Relaxed structures: Fm-3m ZrB12(100) on I41md NbAs(001)

4 cells of ZrB12(100) on 9 of NbAs(001), with [01-1] along [010]; the film is strained by −0.8% and −0.8% in the plane and +0.5% along its normal. The learned potential PET-MAD placed the film on the substrate, for up to three pairs of terminations. DFT then relaxed up to 6 Å on each side of the interface, with the rest of the substrate held and the rest of the film rigid, and the same atoms of each slab alone.

The interface (36 As, 144 B, 36 Nb and 12 Zr atoms), relaxed in r2SCAN+rVV10:
228
Lattice="10.3606 0 0 0 10.3606 0 0 0 34.56" pbc="T T F"
As 1.724 1.72 6.634
As 5.178 1.72 6.634
As 8.631 1.72 6.634
As 1.724 5.173 6.634
As 5.178 5.173 6.634
As 8.631 5.173 6.634
As 1.724 8.627 6.634
As 5.178 8.627 6.634
As 8.631 8.627 6.634
Nb 0 3.447 7.558
Nb 3.454 3.447 7.558
Nb 6.907 3.447 7.558
Nb 0 6.901 7.558
Nb 3.454 6.901 7.558
Nb 6.907 6.901 7.558
Nb 0 10.354 7.558
Nb 3.454 10.354 7.558
Nb 6.907 10.354 7.558
As 0.001 1.72 9.557
As 3.454 1.72 9.557
As 6.908 1.72 9.557
As 0.001 5.173 9.557
As 3.454 5.173 9.557
As 6.908 5.173 9.557
As 0.001 8.627 9.557
As 3.454 8.627 9.557
As 6.908 8.627 9.557
Nb 1.728 3.448 10.53
Nb 5.182 3.448 10.53
Nb 8.635 3.448 10.53
Nb 1.728 6.902 10.53
Nb 5.182 6.902 10.53
Nb 8.635 6.902 10.53
Nb 1.728 10.355 10.53
Nb 5.182 10.355 10.53
Nb 8.635 10.355 10.53
As 0.009 0.008 12.502
As 3.446 0.011 12.504
As 6.907 0.009 12.469
As 3.463 3.447 12.515
As 6.909 3.449 12.476
As 10.354 3.45 12.516
As 0.011 6.886 12.503
As 3.447 6.889 12.501
As 6.911 6.889 12.47
Nb 5.192 8.628 13.399
Nb 8.626 8.63 13.401
Nb 1.725 1.727 13.48
Nb 5.207 1.739 13.488
Nb 8.607 1.738 13.479
Nb 1.733 5.171 13.48
Nb 5.208 5.162 13.478
Nb 8.611 5.159 13.489
Nb 1.727 8.629 13.503
As 5.266 6.991 15.347
As 8.548 10.271 15.347
As 8.557 6.986 15.357
As 5.27 10.263 15.359
As 1.732 3.449 15.504
As 8.518 3.437 15.518
As 5.3 3.464 15.517
As 1.737 6.976 15.511
As 1.716 10.28 15.511
Nb 3.547 1.673 16.159
Nb 10.277 5.218 16.178
Nb 3.561 5.252 16.249
Nb 10.254 1.649 16.251
Nb 6.888 1.551 16.633
Nb 6.93 5.353 16.63
Nb 3.6 8.642 16.6
Nb 10.216 8.62 16.596
Nb 6.906 8.635 17.105
B 8.512 7.037 17.823
B 5.337 7.071 17.771
B 5.299 10.235 17.831
B 8.48 10.197 17.766
B 10.153 0.104 18.123
B 3.615 0.18 18.093
B 8.737 1.525 18.107
B 4.995 1.57 18.081
B 8.808 5.336 18.085
B 5.078 5.384 18.107
B 10.201 6.739 18.093
B 3.662 6.8 18.119
B 3.318 1.85 18.251
B 0.118 5.077 18.283
B 0.02 1.746 18.386
B 3.433 5.159 18.386
B 6.03 2.549 19.076
B 7.811 2.535 19.144
B 7.767 4.358 19.069
B 0.833 7.767 19.074
B 2.625 9.515 19.08
B 2.39 2.786 19.201
B 1.064 4.125 19.203
B 5.987 4.372 19.157
B 2.646 7.718 19.156
B 6.047 7.777 19.204
B 7.781 7.762 19.214
B 6.035 9.507 19.215
B 7.769 9.492 19.203
B 0.809 9.562 19.169
B 0.768 2.499 19.593
B 2.688 4.408 19.597
B 6.936 5.172 20.449
B 0.011 8.601 20.449
B 3.442 8.664 20.449
B 1.847 0.022 20.472
B 6.912 0.055 20.457
Zr 4.425 0.762 20.537
B 6.877 1.742 20.45
B 5.162 3.332 20.468
B 8.636 3.567 20.461
Zr 9.395 6.141 20.535
B 1.613 6.903 20.468
B 6.906 6.857 20.46
B 5.129 8.633 20.461
B 8.685 8.632 20.461
Zr 9.406 0.775 20.554
B 1.945 1.726 20.566
B 3.457 3.232 20.565
B 10.339 3.655 20.558
B 1.527 5.202 20.559
Zr 4.41 6.135 20.555
B 0.797 2.533 21.679
B 7.819 2.575 21.715
B 5.983 4.342 21.701
B 2.653 4.382 21.675
B 2.607 7.722 21.714
B 6.019 7.748 21.734
B 7.792 7.749 21.738
B 6.018 9.528 21.729
B 7.797 9.524 21.73
B 0.84 9.56 21.701
B 6.059 2.575 21.772
B 7.751 4.336 21.767
B 0.847 7.794 21.772
B 2.606 9.481 21.77
B 2.552 2.629 21.887
B 0.882 4.3 21.863
B 3.434 1.743 22.957
B 8.614 1.743 22.957
B 0.013 1.751 22.959
B 5.194 1.751 22.959
B 0.015 5.171 22.955
B 3.436 5.166 22.954
B 5.195 5.171 22.955
B 8.617 5.166 22.954
B 0.013 6.931 22.959
B 3.434 6.924 22.957
B 5.194 6.931 22.959
B 8.614 6.924 22.957
B 3.436 10.346 22.954
B 8.617 10.346 22.954
B 0.015 10.351 22.955
B 5.195 10.351 22.955
B 2.546 0.834 24.205
B 7.726 0.834 24.205
B 0.872 0.855 24.227
B 6.052 0.855 24.227
B 4.342 2.636 24.206
B 9.523 2.636 24.206
Zr 1.724 3.462 24.232
Zr 6.905 3.462 24.232
B 4.325 4.311 24.226
B 9.506 4.311 24.226
B 0.872 6.035 24.227
B 2.546 6.014 24.205
B 6.052 6.035 24.227
B 7.726 6.014 24.205
B 4.342 7.817 24.206
B 9.523 7.817 24.206
Zr 1.724 8.642 24.232
Zr 6.905 8.642 24.232
B 4.325 9.491 24.226
B 9.506 9.491 24.226
B 3.415 1.766 25.407
B 8.595 1.766 25.407
B 3.415 6.947 25.407
B 8.595 6.947 25.407
B 0 0.001 25.514
B 5.18 0.001 25.514
B 0.008 1.771 25.488
B 5.188 1.771 25.488
B 0 5.181 25.514
B 3.413 5.175 25.489
B 5.18 5.181 25.514
B 8.593 5.175 25.489
B 0.008 6.951 25.488
B 5.188 6.951 25.488
B 3.413 10.355 25.489
B 8.593 10.355 25.489
B 2.556 2.625 26.568
B 7.737 2.625 26.568
B 2.556 7.805 26.568
B 7.737 7.805 26.568
B 0.804 2.573 26.785
B 5.985 2.573 26.785
B 2.611 4.377 26.786
B 7.791 4.377 26.786
B 0.804 7.753 26.785
B 5.985 7.753 26.785
B 2.611 9.557 26.786
B 7.791 9.557 26.786
B 0.752 4.432 26.862
B 5.932 4.432 26.862
B 0.752 9.612 26.862
B 5.932 9.612 26.862
Zr 4.276 0.905 27.607
Zr 9.456 0.905 27.607
Zr 4.276 6.086 27.607
Zr 9.456 6.086 27.607
B 1.788 0.273 27.82
B 6.968 0.273 27.82
B 4.905 3.398 27.818
B 10.085 3.398 27.818
B 1.788 5.453 27.82
B 6.968 5.453 27.82
B 4.905 8.579 27.818
B 10.085 8.579 27.818
B 1.964 1.93 28.038
B 7.144 1.93 28.038
B 3.251 3.216 28.04
B 8.431 3.216 28.04
B 1.964 7.11 28.038
B 7.144 7.11 28.038
B 3.251 8.397 28.04
B 8.431 8.397 28.04

The strained slab of Fm-3m ZrB12(100) alone (144 B and 12 Zr atoms), relaxed in r2SCAN+rVV10:
156
Lattice="10.3606 0 0 0 10.3606 0 0 0 23.04" pbc="T T F"
B 3.721 0.285 6.612
B 8.901 0.284 6.612
B 4.901 1.465 6.612
B 10.081 1.465 6.612
B 3.332 1.853 6.615
B 8.512 1.853 6.615
B 0.11 5.075 6.631
B 5.291 5.075 6.631
B 3.721 5.465 6.612
B 8.901 5.465 6.612
B 4.901 6.645 6.612
B 10.081 6.645 6.612
B 3.332 7.034 6.615
B 8.512 7.034 6.615
B 0.11 10.255 6.631
B 5.291 10.255 6.631
B 2.377 2.809 7.473
B 7.557 2.809 7.473
B 1.067 4.119 7.484
B 6.247 4.119 7.484
B 2.377 7.989 7.473
B 7.557 7.989 7.473
B 1.067 9.299 7.484
B 6.247 9.299 7.484
B 0.702 2.438 7.635
B 5.882 2.438 7.635
B 2.748 4.484 7.637
B 7.928 4.484 7.637
B 0.702 7.618 7.635
B 5.882 7.618 7.635
B 2.748 9.664 7.637
B 7.928 9.664 7.637
B 1.72 0.031 8.872
B 6.9 0.031 8.872
B 1.748 1.719 8.871
B 6.928 1.719 8.871
B 3.466 3.435 8.871
B 8.647 3.435 8.871
B 5.155 3.465 8.872
B 10.335 3.465 8.872
B 1.719 5.211 8.872
B 6.9 5.211 8.872
B 1.748 6.9 8.871
B 6.928 6.9 8.871
B 3.466 8.616 8.871
B 5.155 8.646 8.872
B 8.647 8.616 8.871
B 10.335 8.646 8.872
Zr 4.322 0.864 9.154
Zr 9.502 0.864 9.154
Zr 4.322 6.044 9.154
Zr 9.502 6.044 9.154
B 2.629 2.555 10.131
B 7.809 2.555 10.131
B 0.817 4.369 10.118
B 5.997 4.369 10.118
B 2.629 7.735 10.131
B 7.809 7.735 10.131
B 0.817 9.55 10.118
B 5.997 9.55 10.118
B 0.87 2.604 10.181
B 6.051 2.604 10.181
B 2.582 4.314 10.178
B 7.763 4.314 10.178
B 0.87 7.785 10.181
B 6.051 7.785 10.181
B 2.582 9.494 10.178
B 7.763 9.494 10.178
B 3.435 1.746 11.36
B 8.615 1.746 11.36
B 0.015 1.753 11.362
B 5.195 1.753 11.362
B 0.016 5.173 11.358
B 3.438 5.168 11.357
B 5.197 5.173 11.358
B 8.618 5.168 11.357
B 0.015 6.934 11.362
B 3.435 6.926 11.36
B 5.195 6.934 11.362
B 8.615 6.926 11.36
B 3.438 10.349 11.357
B 8.618 10.349 11.357
B 0.016 10.354 11.358
B 5.197 10.354 11.358
B 2.547 0.836 12.608
B 7.728 0.836 12.608
B 0.873 0.858 12.63
B 6.053 0.858 12.63
B 4.343 2.639 12.609
B 9.524 2.639 12.609
Zr 1.726 3.465 12.635
Zr 6.906 3.465 12.635
B 4.326 4.313 12.629
B 9.507 4.313 12.629
B 0.873 6.038 12.63
B 2.547 6.016 12.608
B 6.053 6.038 12.63
B 7.728 6.016 12.608
B 4.343 7.819 12.609
B 9.524 7.819 12.609
Zr 1.726 8.645 12.635
Zr 6.906 8.645 12.635
B 4.326 9.493 12.629
B 9.507 9.493 12.629
B 3.416 1.769 13.81
B 8.596 1.769 13.81
B 3.416 6.949 13.81
B 8.596 6.949 13.81
B 0.001 0.003 13.917
B 5.181 0.003 13.917
B 0.009 1.773 13.891
B 5.189 1.773 13.891
B 0.001 5.184 13.917
B 3.414 5.177 13.892
B 5.181 5.184 13.917
B 8.594 5.177 13.892
B 0.009 6.954 13.891
B 5.189 6.954 13.891
B 3.414 10.357 13.892
B 8.594 10.357 13.892
B 2.557 2.628 14.971
B 7.738 2.628 14.971
B 2.557 7.808 14.971
B 7.738 7.808 14.971
B 0.805 2.576 15.188
B 5.986 2.576 15.188
B 2.612 4.38 15.189
B 7.792 4.38 15.189
B 0.805 7.756 15.188
B 5.986 7.756 15.188
B 2.612 9.56 15.189
B 7.792 9.56 15.189
B 0.753 4.434 15.265
B 5.933 4.434 15.265
B 0.753 9.615 15.265
B 5.933 9.615 15.265
Zr 4.277 0.908 16.01
Zr 9.457 0.908 16.01
Zr 4.277 6.088 16.01
Zr 9.457 6.088 16.01
B 1.789 0.276 16.223
B 6.969 0.276 16.223
B 4.906 3.401 16.221
B 10.086 3.401 16.221
B 1.789 5.456 16.223
B 6.969 5.456 16.223
B 4.906 8.581 16.221
B 10.086 8.581 16.221
B 1.965 1.932 16.441
B 7.145 1.932 16.441
B 3.252 3.219 16.443
B 8.432 3.219 16.443
B 1.965 7.112 16.441
B 7.145 7.112 16.441
B 3.252 8.399 16.443
B 8.432 8.399 16.443

The interface (36 As, 144 B, 36 Nb and 12 Zr atoms), relaxed in r2SCAN+rVV10:
228
Lattice="10.3606 0 0 0 10.3606 0 0 0 34.56" pbc="T T F"
As 1.724 1.72 6.53
As 5.178 1.72 6.53
As 8.631 1.72 6.53
As 1.724 5.173 6.53
As 5.178 5.173 6.53
As 8.631 5.173 6.53
As 1.724 8.627 6.53
As 5.178 8.627 6.53
As 8.631 8.627 6.53
Nb 0 3.447 7.454
Nb 3.454 3.447 7.454
Nb 6.907 3.447 7.454
Nb 0 6.901 7.454
Nb 3.454 6.901 7.454
Nb 6.907 6.901 7.454
Nb 0 10.354 7.454
Nb 3.454 10.354 7.454
Nb 6.907 10.354 7.454
As 0.001 1.72 9.454
As 3.454 1.72 9.454
As 6.908 1.72 9.454
As 0.001 5.173 9.454
As 3.454 5.173 9.454
As 6.908 5.173 9.454
As 0.001 8.627 9.454
As 3.454 8.627 9.454
As 6.908 8.627 9.454
Nb 1.728 3.448 10.426
Nb 5.182 3.448 10.426
Nb 8.635 3.448 10.426
Nb 1.728 6.902 10.426
Nb 5.182 6.902 10.426
Nb 8.635 6.902 10.426
Nb 1.728 10.355 10.426
Nb 5.182 10.355 10.426
Nb 8.635 10.355 10.426
As 3.43 0.023 12.384
As 6.939 0.026 12.392
As 10.351 0.016 12.413
As 3.461 3.443 12.378
As 6.913 3.438 12.391
As 10.352 3.432 12.406
As 3.456 6.921 12.371
As 6.923 6.932 12.373
As 10.347 6.92 12.387
Nb 5.183 1.724 13.35
Nb 1.74 5.172 13.304
Nb 8.612 5.174 13.349
Nb 5.188 8.689 13.288
Nb 1.728 1.735 13.385
Nb 8.628 1.715 13.442
Nb 5.194 5.189 13.353
Nb 1.724 8.646 13.356
Nb 8.63 8.667 13.401
As 5.242 7.056 15.204
As 5.151 0.006 15.305
As 5.142 3.417 15.307
As 1.847 3.559 15.338
As 1.728 6.845 15.254
As 8.624 6.863 15.295
As 8.568 3.479 15.378
As 1.652 10.343 15.402
As 8.668 10.352 15.532
Nb 3.634 5.389 16.148
Nb 0.03 5.111 16.245
Nb 6.786 5.288 16.194
Nb 3.419 8.604 16.202
Nb 3.396 1.716 16.285
Nb 0.065 1.867 16.389
Nb 0.016 8.388 16.408
Nb 6.868 8.622 16.434
Nb 6.791 1.726 16.454
B 0.129 6.511 18.032
B 0.046 3.577 18.091
B 5.48 5.537 18.12
B 7.177 7.107 18.099
B 5.113 9.279 18.059
B 5.068 0.726 18.152
B 1.725 2.037 18.221
B 3.475 7.483 18.151
B 1.622 7.863 18.159
B 8.954 2.444 18.306
B 5.86 3.854 18.267
B 8.957 7.479 18.258
B 0.45 0.653 18.428
B 3.719 2.132 18.395
B 7.176 2.659 18.438
B 0.439 9.302 18.498
Zr 8.406 10.161 18.49
Zr 2.647 4.742 18.57
Zr 8.149 4.934 18.71
Zr 2.807 10.099 18.75
B 6.356 8.413 19.036
B 6.393 1.35 19.296
B 4.4 6.46 19.25
B 4.514 3.263 19.447
B 1.117 3.17 19.525
B 6.2 6.603 19.466
B 1.143 6.683 19.468
B 4.566 8.265 19.455
B 9.728 1.414 19.633
B 9.718 6.726 19.605
B 9.708 8.485 19.647
B 1.151 1.44 19.743
B 4.656 1.471 19.684
B 9.725 3.191 19.652
B 1.139 8.43 19.742
B 6.252 3.086 19.757
B 7.169 0.532 20.624
B 7.112 9.149 20.571
B 3.725 4.025 20.745
B 1.932 5.806 20.716
B 3.693 5.771 20.681
B 1.939 4.027 20.767
B 8.882 4.046 20.84
B 7.062 5.812 20.764
B 8.881 5.835 20.809
B 3.797 9.139 20.784
B 8.859 9.245 20.832
B 2.006 0.616 20.9
B 3.8 0.6 20.867
B 8.913 0.636 20.855
B 7.087 4.013 20.89
B 2.009 9.208 20.907
B 7.919 1.46 22.034
Zr 0.255 2.299 22.032
B 2.853 3.177 22.047
B 1.083 4.939 22.038
B 4.549 4.948 22.03
B 2.86 6.634 22.019
Zr 0.24 7.545 22
B 7.892 8.359 22.014
B 6.312 10.039 21.987
B 2.878 1.5 22.101
B 8.012 3.145 22.096
B 9.76 4.938 22.072
B 6.238 4.959 22.087
B 7.962 6.673 22.059
B 2.901 8.316 22.091
B 4.633 10.031 22.088
B 1.084 10.089 22.107
B 9.764 10.088 22.088
Zr 5.398 2.334 22.226
Zr 5.403 7.492 22.211
B 1.948 0.614 23.336
B 3.71 0.614 23.335
B 7.128 0.614 23.336
B 8.89 0.614 23.335
B 1.953 4.034 23.342
B 3.711 4.033 23.339
B 7.133 4.034 23.342
B 8.892 4.033 23.339
B 1.948 5.794 23.336
B 3.71 5.794 23.335
B 7.128 5.794 23.336
B 8.89 5.794 23.335
B 1.953 9.214 23.342
B 3.711 9.213 23.339
B 7.133 9.214 23.342
B 8.892 9.213 23.339
B 4.555 1.456 24.538
B 9.735 1.456 24.538
B 1.11 3.189 24.543
B 6.291 3.189 24.543
B 4.555 6.637 24.538
B 9.735 6.637 24.538
B 1.11 8.37 24.543
B 6.291 8.37 24.543
B 1.133 1.43 24.558
B 6.313 1.43 24.558
B 4.532 3.214 24.556
B 9.712 3.214 24.556
B 1.133 6.611 24.558
B 6.313 6.611 24.558
B 4.532 8.394 24.556
B 9.712 8.394 24.556
Zr 2.833 4.914 25.585
Zr 8.013 4.914 25.585
Zr 2.833 10.094 25.585
Zr 8.013 10.094 25.585
B 0.265 0.578 25.822
B 5.445 0.578 25.822
B 1.989 2.296 25.823
B 3.679 2.346 25.823
B 7.169 2.296 25.823
B 8.859 2.346 25.823
B 0.214 4.069 25.823
B 5.395 4.069 25.823
B 0.265 5.758 25.822
B 5.445 5.758 25.822
B 1.989 7.477 25.823
B 3.679 7.526 25.823
B 7.169 7.477 25.823
B 8.859 7.526 25.823
B 0.214 9.249 25.823
B 5.395 9.249 25.823
B 4.394 1.294 27.047
B 9.575 1.294 27.047
B 1.266 3.35 27.039
B 6.446 3.35 27.039
B 4.394 6.474 27.047
B 9.575 6.474 27.047
B 1.266 8.53 27.039
B 6.446 8.53 27.039
B 0.888 1.676 27.231
B 6.068 1.676 27.231
B 4.773 2.972 27.233
B 9.953 2.972 27.233
B 0.888 6.857 27.231
B 6.068 6.857 27.231
B 4.773 8.152 27.233
B 9.953 8.152 27.233
B 3.418 0.318 28.036
B 8.598 0.318 28.036
B 2.242 4.328 28.036
B 7.423 4.328 28.036
B 3.418 5.498 28.036
B 8.598 5.498 28.036
B 2.242 9.508 28.036
B 7.423 9.508 28.036
B 1.838 0.725 28.099
B 7.019 0.725 28.099
B 3.817 3.918 28.101
B 8.997 3.918 28.101
B 1.838 5.905 28.099
B 7.019 5.905 28.099
B 3.817 9.098 28.101
B 8.997 9.098 28.101

The strained slab of Fm-3m ZrB12(100) alone (144 B and 12 Zr atoms), relaxed in r2SCAN+rVV10:
156
Lattice="10.3606 0 0 0 10.3606 0 0 0 23.04" pbc="T T F"
B 5.4 0.987 6.617
B 4.013 2.375 6.617
B 6.796 2.383 6.616
B 5.409 3.771 6.616
B 0.22 6.168 6.617
B 1.616 7.564 6.616
B 9.194 7.555 6.617
B 0.229 8.951 6.616
B 0.227 0.245 6.852
B 2.358 2.377 6.851
B 8.451 2.381 6.851
B 0.222 4.512 6.85
B 5.407 5.426 6.852
B 3.271 7.562 6.851
B 7.538 7.557 6.851
B 5.402 9.693 6.85
Zr 2.815 4.969 6.996
Zr 7.995 4.969 6.998
Zr 2.815 10.15 6.998
Zr 7.995 10.149 6.996
B 1.161 1.443 7.661
B 9.646 1.44 7.655
B 1.163 3.318 7.654
B 9.649 3.316 7.66
B 4.466 6.621 7.655
B 6.341 6.623 7.661
B 4.468 8.496 7.66
B 6.343 8.498 7.654
B 4.506 1.481 8.019
B 6.293 1.491 8.021
B 4.516 3.268 8.021
B 6.303 3.277 8.018
B 1.113 6.671 8.021
B 9.687 6.662 8.019
B 9.697 8.448 8.022
B 1.123 8.458 8.018
B 7.152 0.632 9.144
B 1.888 0.715 9.094
B 8.922 0.716 9.096
B 1.888 4.043 9.094
B 8.921 4.043 9.094
B 3.657 4.127 9.144
B 1.972 5.812 9.144
B 3.742 5.897 9.096
B 7.068 5.896 9.094
B 3.741 9.223 9.094
B 7.069 9.223 9.095
B 8.837 9.307 9.144
B 3.658 0.632 9.152
B 7.153 4.127 9.151
B 8.838 5.812 9.152
B 1.972 9.307 9.151
Zr 5.404 2.38 10.281
Zr 0.224 7.56 10.281
B 2.772 1.539 10.389
B 8.033 1.539 10.388
B 2.775 3.222 10.389
B 8.036 3.222 10.39
B 1.067 4.928 10.389
B 9.744 4.925 10.389
B 4.564 5.006 10.389
B 6.247 5.008 10.39
B 2.852 6.719 10.388
B 7.952 6.72 10.389
B 2.856 8.402 10.39
B 7.955 8.402 10.389
B 4.564 10.105 10.39
B 6.247 10.108 10.389
B 1.066 10.188 10.39
B 9.744 10.186 10.389
Zr 0.224 2.377 10.592
Zr 5.404 7.558 10.592
B 1.932 0.67 11.672
B 3.694 0.67 11.671
B 7.113 0.67 11.672
B 8.875 0.67 11.671
B 1.937 4.09 11.677
B 3.696 4.089 11.675
B 7.118 4.09 11.677
B 8.876 4.089 11.675
B 1.932 5.851 11.672
B 3.694 5.851 11.671
B 7.113 5.851 11.672
B 8.875 5.851 11.671
B 1.937 9.27 11.677
B 3.696 9.27 11.675
B 7.118 9.27 11.677
B 8.876 9.27 11.675
B 1.117 1.487 12.894
B 4.54 1.513 12.873
B 6.298 1.487 12.894
B 9.72 1.513 12.873
B 1.095 3.246 12.879
B 6.275 3.246 12.879
B 4.516 3.27 12.892
B 9.696 3.27 12.892
B 1.117 6.667 12.894
B 4.54 6.693 12.873
B 6.298 6.667 12.894
B 9.72 6.693 12.873
B 1.095 8.426 12.879
B 6.275 8.426 12.879
B 4.516 8.451 12.892
B 9.696 8.451 12.892
Zr 2.817 4.97 13.921
Zr 7.997 4.97 13.921
Zr 2.817 10.15 13.921
Zr 7.997 10.15 13.921
B 0.249 0.634 14.157
B 5.429 0.634 14.157
B 1.973 2.353 14.158
B 3.663 2.402 14.159
B 7.153 2.353 14.158
B 8.844 2.402 14.159
B 0.199 4.125 14.158
B 5.379 4.125 14.158
B 0.249 5.815 14.157
B 5.429 5.815 14.157
B 1.973 7.533 14.158
B 7.153 7.533 14.158
B 3.663 7.583 14.159
B 8.844 7.583 14.159
B 0.199 9.306 14.158
B 5.379 9.306 14.158
B 4.379 1.351 15.382
B 9.559 1.351 15.382
B 1.25 3.406 15.374
B 6.431 3.406 15.374
B 4.379 6.531 15.382
B 9.559 6.531 15.382
B 1.25 8.587 15.374
B 6.431 8.587 15.374
B 0.873 1.733 15.567
B 6.053 1.733 15.567
B 4.757 3.028 15.568
B 9.938 3.028 15.568
B 0.873 6.913 15.567
B 6.053 6.913 15.567
B 4.757 8.209 15.568
B 9.938 8.209 15.568
B 3.402 0.374 16.372
B 8.583 0.374 16.372
B 1.823 0.781 16.435
B 7.003 0.781 16.435
B 3.801 3.974 16.437
B 8.981 3.974 16.437
B 2.227 4.384 16.371
B 7.407 4.384 16.371
B 3.402 5.554 16.372
B 8.583 5.554 16.372
B 1.823 5.962 16.435
B 7.003 5.962 16.435
B 3.801 9.154 16.437
B 8.981 9.154 16.437
B 2.227 9.564 16.371
B 7.407 9.564 16.371
